Relaxed structures from a DFT study of interstitial Li at the coherent twin boundary on (111) in BN (F-43m)

They can include metastable forms and reference structures, such as a clean host or a free molecule. Learned potentials proposed many of the starting structures, and made any amorphous part.

A guest at one site (B192LiN192, charge +1), relaxed in r2SCAN:
385
Lattice="7.6573 -4.4209 0 0 8.8419 0 0 0 33.382" pbc="T T T"
N 6.377 -2.198 1.542
N 0 0 1.496
N 2.565 -0.003 1.542
N 5.105 0 1.55
N 1.28 2.222 1.542
N 6.372 2.201 1.542
N 2.552 4.421 1.55
N 5.092 4.418 1.542
N 1.284 6.622 1.542
N 3.834 -2.214 1.551
N 3.823 2.207 1.551
N 0 4.427 1.551
B 1.34 -0.774 2.016
B 0 1.548 2.016
B 6.316 3.647 2.016
B 5.103 -2.947 2.069
B 3.841 -0.741 2.071
B 6.378 -0.724 2.071
B 2.554 1.474 2.069
B 5.094 1.465 2.071
B 1.278 3.697 2.071
B 3.816 3.68 2.071
B 0 5.893 2.069
B 2.562 5.886 2.071
Li 0 0 3.114
N 5.095 -2.942 3.644
N 3.834 -0.738 3.641
N 6.379 -0.732 3.641
N 2.562 1.479 3.644
N 5.101 1.469 3.641
N 1.278 3.689 3.641
N 3.823 3.683 3.641
N 0 5.883 3.644
N 2.556 5.89 3.641
N 1.319 -0.762 3.657
N 0 1.523 3.658
N 6.338 3.659 3.657
B 6.318 -3.648 4.218
B 2.579 -1.489 4.178
B 5.104 -1.465 4.171
B 3.837 0.733 4.171
B 6.373 0.731 4.171
B 1.339 0.773 4.218
B 5.078 2.932 4.178
B 0 2.978 4.178
B 2.553 2.956 4.171
B 1.283 5.152 4.171
B 3.82 5.154 4.171
B 0 7.295 4.218
N 6.374 -3.68 5.738
N 2.558 -1.477 5.732
N 5.105 -1.472 5.728
N 1.283 0.741 5.738
N 3.829 0.735 5.728
N 6.379 0.736 5.728
N 2.551 2.949 5.728
N 5.099 2.944 5.732
N 0 2.954 5.732
N 1.278 5.157 5.728
N 3.827 5.156 5.728
N 0 7.36 5.738
B 3.832 -2.213 6.26
B 6.379 -2.2 6.265
B 0 0 6.26
B 2.562 -0.004 6.265
B 5.105 0 6.259
B 1.278 2.221 6.265
B 3.825 2.208 6.26
B 6.373 2.203 6.265
B 0 4.424 6.26
B 2.552 4.421 6.259
B 5.095 4.417 6.265
B 1.284 6.624 6.265
N 3.83 -2.212 7.811
N 6.381 -2.209 7.811
N 0 0 7.806
N 2.554 -0.001 7.811
N 5.105 0 7.81
N 1.276 2.212 7.811
N 3.827 2.209 7.811
N 6.379 2.209 7.811
N 0 4.423 7.811
N 2.552 4.421 7.81
N 5.103 4.42 7.811
N 1.278 6.63 7.811
B 5.104 -2.947 8.344
B 1.277 -0.738 8.343
B 3.83 -0.738 8.345
B 6.381 -0.735 8.345
B 0 1.475 8.343
B 2.552 1.474 8.344
B 5.103 1.472 8.345
B 1.276 3.686 8.345
B 3.827 3.683 8.345
B 6.379 3.683 8.343
B 0 5.894 8.344
B 2.554 5.893 8.345
N 5.105 -2.948 9.907
N 1.276 -0.737 9.906
N 3.829 -0.737 9.907
N 6.381 -0.737 9.907
N 0 1.473 9.906
N 2.552 1.473 9.907
N 5.104 1.473 9.907
N 1.276 3.684 9.907
N 3.828 3.684 9.907
N 6.381 3.684 9.906
N 0 5.895 9.907
N 2.553 5.894 9.907
B 3.829 -2.211 10.438
B 6.381 -2.211 10.437
B 0 0 10.436
B 2.552 0 10.437
B 5.105 0 10.438
B 1.276 2.21 10.437
B 3.828 2.21 10.438
B 6.381 2.21 10.437
B 0 4.421 10.438
B 2.552 4.421 10.438
B 5.104 4.421 10.437
B 1.276 6.631 10.437
N 3.828 -2.211 11.989
N 6.381 -2.211 11.989
N 0 0 11.988
N 2.552 0 11.989
N 5.105 0 11.989
N 1.276 2.21 11.989
N 3.828 2.21 11.989
N 6.381 2.21 11.989
N 0 4.421 11.989
N 2.552 4.421 11.989
N 5.105 4.421 11.989
N 1.276 6.631 11.989
B 6.381 -3.684 12.515
B 2.552 -1.474 12.515
B 5.105 -1.474 12.515
B 1.276 0.737 12.515
B 3.828 0.737 12.515
B 6.381 0.737 12.515
B 0 2.947 12.515
B 2.552 2.947 12.515
B 5.105 2.947 12.515
B 1.276 5.158 12.515
B 3.828 5.157 12.515
B 0 7.368 12.515
N 6.381 -3.684 14.069
N 2.552 -1.474 14.07
N 5.105 -1.474 14.07
N 1.276 0.737 14.069
N 3.828 0.737 14.07
N 6.381 0.737 14.07
N 0 2.947 14.07
N 2.552 2.947 14.07
N 5.105 2.947 14.07
N 1.276 5.158 14.07
N 3.828 5.158 14.07
N 0 7.368 14.069
B 5.105 -2.948 14.594
B 1.276 -0.737 14.594
B 3.828 -0.737 14.594
B 6.381 -0.737 14.594
B 0 1.473 14.594
B 2.552 1.473 14.594
B 5.105 1.473 14.594
B 1.276 3.684 14.594
B 3.828 3.684 14.594
B 6.381 3.684 14.594
B 0 5.894 14.594
B 2.552 5.894 14.594
N 5.105 -2.948 16.151
N 1.276 -0.737 16.151
N 3.828 -0.737 16.151
N 6.381 -0.737 16.151
N 0 1.473 16.151
N 2.552 1.473 16.151
N 5.105 1.473 16.151
N 1.276 3.684 16.151
N 3.828 3.684 16.151
N 6.381 3.684 16.151
N 0 5.894 16.151
N 2.552 5.894 16.151
B 3.828 -2.211 16.673
B 6.381 -2.211 16.673
B 0 0 16.673
B 2.552 0 16.673
B 5.105 0 16.673
B 1.276 2.21 16.673
B 3.828 2.21 16.673
B 6.381 2.21 16.673
B 0 4.421 16.673
B 2.552 4.421 16.673
B 5.105 4.421 16.673
B 1.276 6.631 16.673
N 3.828 -2.211 18.232
N 6.381 -2.211 18.232
N 0 0 18.232
N 2.552 0 18.232
N 5.105 0 18.232
N 1.276 2.21 18.232
N 3.828 2.21 18.232
N 6.381 2.21 18.232
N 0 4.421 18.232
N 2.552 4.421 18.232
N 5.105 4.421 18.232
N 1.276 6.631 18.232
B 6.381 -3.684 18.753
B 2.552 -1.474 18.753
B 5.105 -1.474 18.753
B 1.276 0.737 18.753
B 3.828 0.737 18.753
B 6.381 0.737 18.753
B 0 2.947 18.753
B 2.552 2.947 18.753
B 5.105 2.947 18.753
B 1.276 5.158 18.753
B 3.828 5.158 18.753
B 0 7.368 18.753
N 6.381 -3.684 20.314
N 2.552 -1.474 20.314
N 5.105 -1.474 20.314
N 1.276 0.737 20.314
N 3.828 0.737 20.314
N 6.381 0.737 20.314
N 0 2.947 20.314
N 2.552 2.947 20.314
N 5.105 2.947 20.314
N 1.276 5.158 20.314
N 3.828 5.158 20.314
N 0 7.368 20.314
B 5.105 -2.947 20.833
B 1.276 -0.737 20.833
B 3.828 -0.737 20.833
B 6.381 -0.737 20.833
B 0 1.474 20.833
B 2.552 1.474 20.833
B 5.105 1.474 20.833
B 1.276 3.684 20.833
B 3.828 3.684 20.833
B 6.381 3.684 20.833
B 0 5.894 20.833
B 2.552 5.894 20.833
N 5.105 -2.947 22.397
N 1.276 -0.737 22.397
N 3.828 -0.737 22.397
N 6.381 -0.737 22.397
N 0 1.474 22.397
N 2.552 1.474 22.397
N 5.105 1.474 22.397
N 1.276 3.684 22.397
N 3.828 3.684 22.397
N 6.381 3.684 22.397
N 0 5.894 22.397
N 2.552 5.894 22.397
B 3.828 -2.211 22.914
B 6.381 -2.211 22.914
B 0 0 22.914
B 2.552 0 22.914
B 5.105 0 22.914
B 1.276 2.21 22.914
B 3.828 2.21 22.914
B 6.381 2.21 22.914
B 0 4.421 22.914
B 2.552 4.421 22.914
B 5.105 4.421 22.914
B 1.276 6.631 22.914
N 3.828 -2.211 24.479
N 6.381 -2.211 24.479
N 0 0 24.479
N 2.552 0 24.479
N 5.105 0 24.479
N 1.276 2.21 24.479
N 3.828 2.21 24.479
N 6.381 2.21 24.479
N 0 4.421 24.479
N 2.552 4.421 24.479
N 5.105 4.421 24.479
N 1.276 6.631 24.479
B 6.381 -3.684 24.999
B 2.552 -1.474 24.999
B 5.105 -1.474 24.999
B 1.276 0.737 24.999
B 3.828 0.737 24.999
B 6.381 0.737 24.999
B 0 2.947 24.999
B 2.552 2.947 24.999
B 5.105 2.947 24.999
B 1.276 5.158 24.999
B 3.828 5.158 24.999
B 0 7.368 24.999
N 6.381 -3.684 26.58
N 2.552 -1.474 26.58
N 5.105 -1.474 26.58
N 1.276 0.737 26.58
N 3.828 0.737 26.58
N 6.381 0.737 26.58
N 0 2.947 26.58
N 2.552 2.947 26.58
N 5.105 2.947 26.58
N 1.276 5.158 26.58
N 3.828 5.158 26.58
N 0 7.368 26.58
B 3.828 -2.211 27.097
B 6.381 -2.211 27.097
B 0 0 27.097
B 2.552 0 27.097
B 5.105 0 27.097
B 1.276 2.21 27.097
B 3.829 2.21 27.097
B 6.381 2.21 27.097
B 0 4.421 27.097
B 2.552 4.421 27.097
B 5.105 4.421 27.097
B 1.276 6.631 27.097
N 3.828 -2.21 28.666
N 6.381 -2.211 28.666
N 0 0 28.667
N 2.552 0 28.666
N 5.105 0 28.667
N 1.276 2.21 28.666
N 3.829 2.211 28.666
N 6.381 2.21 28.666
N 0 4.42 28.666
N 2.552 4.421 28.667
N 5.104 4.421 28.666
N 1.276 6.631 28.666
B 5.104 -2.947 29.178
B 1.276 -0.737 29.178
B 3.828 -0.737 29.179
B 6.381 -0.737 29.179
B 0 1.474 29.178
B 2.553 1.474 29.178
B 5.105 1.473 29.179
B 1.276 3.684 29.179
B 3.828 3.684 29.179
B 6.381 3.684 29.178
B 0 5.894 29.178
B 2.552 5.894 29.179
N 5.103 -2.947 30.751
N 1.276 -0.737 30.752
N 3.828 -0.737 30.752
N 6.381 -0.737 30.752
N 0 1.474 30.752
N 2.553 1.474 30.751
N 5.105 1.473 30.752
N 1.276 3.684 30.752
N 3.828 3.684 30.752
N 6.38 3.684 30.752
N 0 5.893 30.751
N 2.552 5.894 30.752
B 6.379 -3.683 31.259
B 2.553 -1.474 31.263
B 5.104 -1.473 31.263
B 1.278 0.738 31.259
B 3.83 0.737 31.263
B 6.381 0.735 31.263
B 0 2.948 31.263
B 2.553 2.948 31.263
B 5.104 2.947 31.263
B 1.276 5.156 31.263
B 3.827 5.158 31.263
B 0 7.366 31.259
N 6.378 -3.682 32.834
N 2.554 -1.475 32.839
N 5.103 -1.473 32.839
N 1.279 0.738 32.834
N 3.83 0.737 32.839
N 6.38 0.735 32.839
N 0 2.949 32.839
N 2.553 2.948 32.839
N 5.103 2.946 32.839
N 1.276 5.156 32.839
N 3.827 5.158 32.839
N 0 7.365 32.834
B 6.377 -2.205 33.344
B 0 0 33.322
B 2.559 0 33.344
B 1.279 2.216 33.344
B 6.378 2.205 33.344
B 5.098 4.421 33.344
B 1.279 6.625 33.344
B 3.83 -2.212 33.354
B 5.105 0 33.354
B 3.827 2.209 33.354
B 0 4.423 33.354
B 2.552 4.421 33.354

A guest at one site (B192LiN192, charge +1), relaxed in r2SCAN:
385
Lattice="7.6573 -4.4209 0 0 8.8419 0 0 0 33.382" pbc="T T T"
Li 2.552 1.473 0.517
N 6.378 -2.21 1.554
N 2.552 -0.018 1.567
N 5.105 -0.001 1.555
N 7.655 0.002 1.554
N 1.261 2.219 1.567
N 3.844 2.219 1.567
N 6.384 2.211 1.554
N 2.552 4.421 1.555
N 5.107 4.423 1.554
N 1.275 6.628 1.554
N 3.83 6.628 1.554
N -0.001 8.841 1.555
B 7.643 -2.952 2.09
B 5.105 -2.948 2.085
B 3.839 -0.747 2.09
B 6.382 -0.738 2.085
B 5.119 1.469 2.09
B 1.273 3.698 2.09
B 3.832 3.698 2.09
B 6.38 3.683 2.085
B 0 5.894 2.085
B 2.552 5.895 2.085
B 1.266 8.095 2.09
B 2.552 1.473 2.212
N 5.105 -2.948 3.641
N 7.655 -2.949 3.643
N 3.831 -0.738 3.643
N 6.382 -0.738 3.64
N 5.107 1.472 3.643
N 1.277 3.686 3.643
N 3.828 3.686 3.643
N 6.38 3.683 3.64
N 0 5.894 3.641
N 2.552 5.896 3.64
N 1.274 8.104 3.643
N 2.552 1.473 3.683
B 5.108 -1.476 4.172
B 7.656 -1.473 4.172
B 1.262 0.728 4.187
B 3.843 0.728 4.187
B 6.384 0.735 4.172
B 5.106 2.948 4.172
B 7.654 2.945 4.172
B 2.552 2.963 4.187
B 1.276 5.161 4.172
B 3.829 5.161 4.172
B 6.378 5.156 4.172
B 2.552 7.366 4.172
N 2.552 -1.474 5.723
N 5.106 -1.474 5.724
N 1.273 0.735 5.729
N 3.832 0.735 5.729
N 6.382 0.736 5.724
N 0 2.947 5.723
N 5.105 2.947 5.723
N 7.656 2.946 5.724
N 2.552 2.951 5.729
N 1.276 5.159 5.724
N 3.828 5.159 5.724
N 6.38 5.157 5.724
B 3.829 -2.211 6.252
B 6.381 -2.211 6.252
B 2.552 -0.003 6.255
B 5.108 -0.002 6.255
B 1.274 2.211 6.255
B 3.831 2.211 6.255
B 6.381 2.209 6.252
B 0.001 4.421 6.252
B 2.552 4.424 6.255
B 5.104 4.421 6.252
B 7.654 4.419 6.255
B 1.276 6.631 6.252
N 3.829 -2.21 7.804
N 6.381 -2.211 7.804
N 2.552 -0.001 7.805
N 5.106 -0.001 7.805
N 1.276 2.21 7.805
N 3.829 2.21 7.805
N 6.381 2.21 7.804
N 0 4.421 7.804
N 2.552 4.422 7.805
N 5.104 4.421 7.804
N 7.656 4.42 7.805
N 1.276 6.631 7.804
B 5.105 -2.948 8.336
B 3.829 -0.738 8.336
B 6.382 -0.738 8.336
B -0.001 1.473 8.336
B 2.552 1.473 8.336
B 5.105 1.473 8.336
B 1.276 3.684 8.336
B 3.829 3.684 8.336
B 6.38 3.683 8.336
B 0 5.894 8.336
B 2.552 5.895 8.336
B 1.276 8.104 8.336
N 5.105 -2.948 9.902
N 1.276 -0.737 9.902
N 3.829 -0.737 9.902
N 6.381 -0.737 9.902
N 0 1.473 9.902
N 2.552 1.473 9.902
N 5.105 1.473 9.902
N 1.276 3.684 9.902
N 3.829 3.684 9.902
N 6.381 3.684 9.902
N 0 5.894 9.902
N 2.552 5.895 9.902
B 3.829 -2.211 10.43
B 6.381 -2.211 10.43
B 0 0 10.43
B 2.552 0 10.43
B 5.105 0 10.43
B 1.276 2.21 10.43
B 3.829 2.21 10.43
B 6.381 2.21 10.43
B 0 4.421 10.43
B 2.552 4.421 10.43
B 5.105 4.421 10.43
B 1.276 6.631 10.43
N 3.829 -2.211 11.985
N 6.381 -2.211 11.985
N 0 0 11.985
N 2.552 0 11.985
N 5.105 0 11.985
N 1.276 2.21 11.985
N 3.829 2.21 11.985
N 6.381 2.21 11.985
N 0 4.421 11.985
N 2.552 4.421 11.985
N 5.105 4.421 11.985
N 1.276 6.631 11.985
B 6.381 -3.684 12.509
B 2.552 -1.474 12.509
B 5.105 -1.474 12.509
B 1.276 0.737 12.509
B 3.829 0.737 12.509
B 6.381 0.737 12.509
B 0 2.947 12.509
B 2.552 2.947 12.509
B 5.105 2.947 12.509
B 1.276 5.158 12.509
B 3.829 5.158 12.509
B 0 7.368 12.509
N 6.381 -3.684 14.067
N 2.552 -1.474 14.067
N 5.105 -1.474 14.067
N 1.276 0.737 14.067
N 3.829 0.737 14.067
N 6.381 0.737 14.067
N 0 2.947 14.067
N 2.552 2.947 14.067
N 5.105 2.947 14.067
N 1.276 5.158 14.067
N 3.829 5.158 14.067
N 0 7.368 14.067
B 5.105 -2.948 14.589
B 1.276 -0.737 14.589
B 3.829 -0.737 14.589
B 6.381 -0.737 14.589
B 0 1.473 14.589
B 2.552 1.473 14.589
B 5.105 1.473 14.589
B 1.276 3.684 14.589
B 3.829 3.684 14.589
B 6.381 3.684 14.589
B 0 5.894 14.589
B 2.552 5.894 14.589
N 5.105 -2.948 16.149
N 1.276 -0.737 16.149
N 3.829 -0.737 16.149
N 6.381 -0.737 16.149
N 0 1.473 16.149
N 2.552 1.473 16.149
N 5.105 1.473 16.149
N 1.276 3.684 16.149
N 3.829 3.684 16.149
N 6.381 3.684 16.149
N 0 5.894 16.149
N 2.552 5.894 16.149
B 3.829 -2.211 16.669
B 6.381 -2.211 16.669
B 0 0 16.669
B 2.552 0 16.669
B 5.105 0 16.669
B 1.276 2.21 16.669
B 3.829 2.21 16.669
B 6.381 2.21 16.669
B 0 4.421 16.669
B 2.552 4.421 16.669
B 5.105 4.421 16.669
B 1.276 6.631 16.669
N 3.829 -2.211 18.231
N 6.381 -2.211 18.231
N 0 0 18.231
N 2.552 0 18.231
N 5.105 0 18.231
N 1.276 2.21 18.231
N 3.829 2.21 18.231
N 6.381 2.21 18.231
N 0 4.421 18.231
N 2.552 4.421 18.231
N 5.105 4.421 18.231
N 1.276 6.631 18.231
B 6.381 -3.684 18.75
B 2.552 -1.474 18.75
B 5.105 -1.474 18.75
B 1.276 0.737 18.75
B 3.829 0.737 18.75
B 6.381 0.737 18.75
B 0 2.947 18.75
B 2.552 2.947 18.75
B 5.105 2.947 18.75
B 1.276 5.157 18.75
B 3.829 5.157 18.75
B 0 7.368 18.75
N 6.381 -3.684 20.314
N 2.552 -1.474 20.314
N 5.105 -1.474 20.314
N 1.276 0.737 20.314
N 3.829 0.737 20.314
N 6.381 0.737 20.314
N 0 2.947 20.314
N 2.552 2.947 20.314
N 5.105 2.947 20.314
N 1.276 5.157 20.314
N 3.829 5.157 20.314
N 0 7.368 20.314
B 5.105 -2.948 20.831
B 1.276 -0.737 20.831
B 3.829 -0.737 20.831
B 6.381 -0.737 20.831
B 0 1.473 20.831
B 2.552 1.473 20.831
B 5.105 1.473 20.831
B 1.276 3.684 20.831
B 3.829 3.684 20.831
B 6.381 3.684 20.831
B 0 5.894 20.831
B 2.552 5.894 20.831
N 5.105 -2.948 22.398
N 1.276 -0.737 22.398
N 3.829 -0.737 22.398
N 6.381 -0.737 22.398
N 0 1.473 22.398
N 2.552 1.473 22.398
N 5.105 1.473 22.398
N 1.276 3.684 22.398
N 3.829 3.684 22.398
N 6.381 3.684 22.398
N 0 5.894 22.398
N 2.552 5.894 22.398
B 3.829 -2.211 22.913
B 6.381 -2.211 22.913
B 0 0 22.913
B 2.552 0 22.913
B 5.105 0 22.913
B 1.276 2.21 22.913
B 3.829 2.21 22.913
B 6.381 2.21 22.913
B 0 4.421 22.913
B 2.552 4.421 22.913
B 5.105 4.421 22.913
B 1.276 6.631 22.913
N 3.829 -2.211 24.481
N 6.381 -2.211 24.481
N 0 0 24.481
N 2.552 0 24.481
N 5.105 0 24.481
N 1.276 2.21 24.481
N 3.829 2.21 24.481
N 6.381 2.21 24.481
N 0 4.421 24.481
N 2.552 4.421 24.481
N 5.105 4.421 24.481
N 1.276 6.631 24.481
B 6.381 -3.684 24.999
B 2.552 -1.474 24.999
B 5.105 -1.474 24.999
B 1.276 0.737 24.999
B 3.829 0.737 24.999
B 6.381 0.737 24.999
B 0 2.947 24.999
B 2.552 2.947 24.999
B 5.105 2.947 24.999
B 1.276 5.157 24.999
B 3.829 5.157 24.999
B 0 7.368 24.999
N 6.381 -3.684 26.583
N 2.552 -1.474 26.583
N 5.105 -1.474 26.583
N 1.276 0.737 26.583
N 3.828 0.737 26.583
N 6.381 0.737 26.583
N 0 2.947 26.583
N 2.552 2.947 26.583
N 5.105 2.947 26.583
N 1.276 5.157 26.583
N 3.829 5.157 26.583
N 0 7.368 26.583
B 3.829 -2.211 27.098
B 6.381 -2.211 27.098
B 0 0 27.097
B 2.552 0 27.097
B 5.104 0 27.097
B 1.276 2.21 27.097
B 3.829 2.21 27.097
B 6.381 2.21 27.098
B 0 4.421 27.098
B 2.552 4.42 27.097
B 5.105 4.421 27.098
B 1.276 6.631 27.098
N 6.38 -2.21 28.671
N 0.001 0 28.67
N 2.552 -0.001 28.67
N 5.104 0 28.67
N 7.657 0 28.671
N 1.276 2.21 28.67
N 3.829 2.21 28.67
N 6.382 2.211 28.671
N 2.552 4.42 28.67
N 5.106 4.421 28.67
N 1.276 6.63 28.67
N 3.829 6.63 28.671
B 5.105 -2.948 29.183
B 7.656 -2.947 29.179
B 3.829 -0.738 29.179
B 6.379 -0.736 29.18
B 2.552 1.473 29.179
B 5.106 1.474 29.179
B 1.275 3.684 29.179
B 3.83 3.684 29.179
B 6.383 3.685 29.18
B 0 5.894 29.183
B 2.552 5.892 29.18
B 1.276 8.104 29.179
N 5.105 -2.948 30.759
N 7.656 -2.946 30.756
N 3.828 -0.74 30.756
N 6.377 -0.735 30.755
N 2.552 1.473 30.758
N 5.107 1.475 30.756
N 1.274 3.684 30.756
N 3.831 3.684 30.756
N 6.385 3.686 30.755
N 0 5.894 30.759
N 2.552 5.889 30.755
N 1.277 8.102 30.756
B 6.38 -3.683 31.272
B 5.104 -1.476 31.272
B 7.647 -1.468 31.254
B 1.273 0.734 31.259
B 3.832 0.734 31.259
B 6.382 0.738 31.272
B 2.552 2.951 31.259
B 5.115 2.953 31.254
B 1.274 5.157 31.272
B 3.831 5.157 31.272
B 0.001 7.366 31.272
B 2.552 7.356 31.254
N 6.382 -3.68 32.849
N 5.1 -1.476 32.849
N 7.624 -1.455 32.835
N 1.262 0.728 32.836
N 3.843 0.728 32.836
N 6.381 0.741 32.849
N 2.552 2.963 32.836
N 5.139 2.966 32.835
N 1.272 5.155 32.849
N 3.833 5.155 32.849
N 2.552 7.329 32.835
N 0.004 7.366 32.849
B 2.552 -0.122 33.326
B 1.171 2.271 33.326
B 3.934 2.271 33.326
B 6.362 -2.212 33.373
B 5.116 -0.007 33.373
B 7.649 0.016 33.373
B 6.4 2.209 33.373
B 2.552 4.433 33.373
B 5.113 4.437 33.373
B 7.646 4.414 33.373
B 1.266 6.615 33.373
B 3.839 6.615 33.373
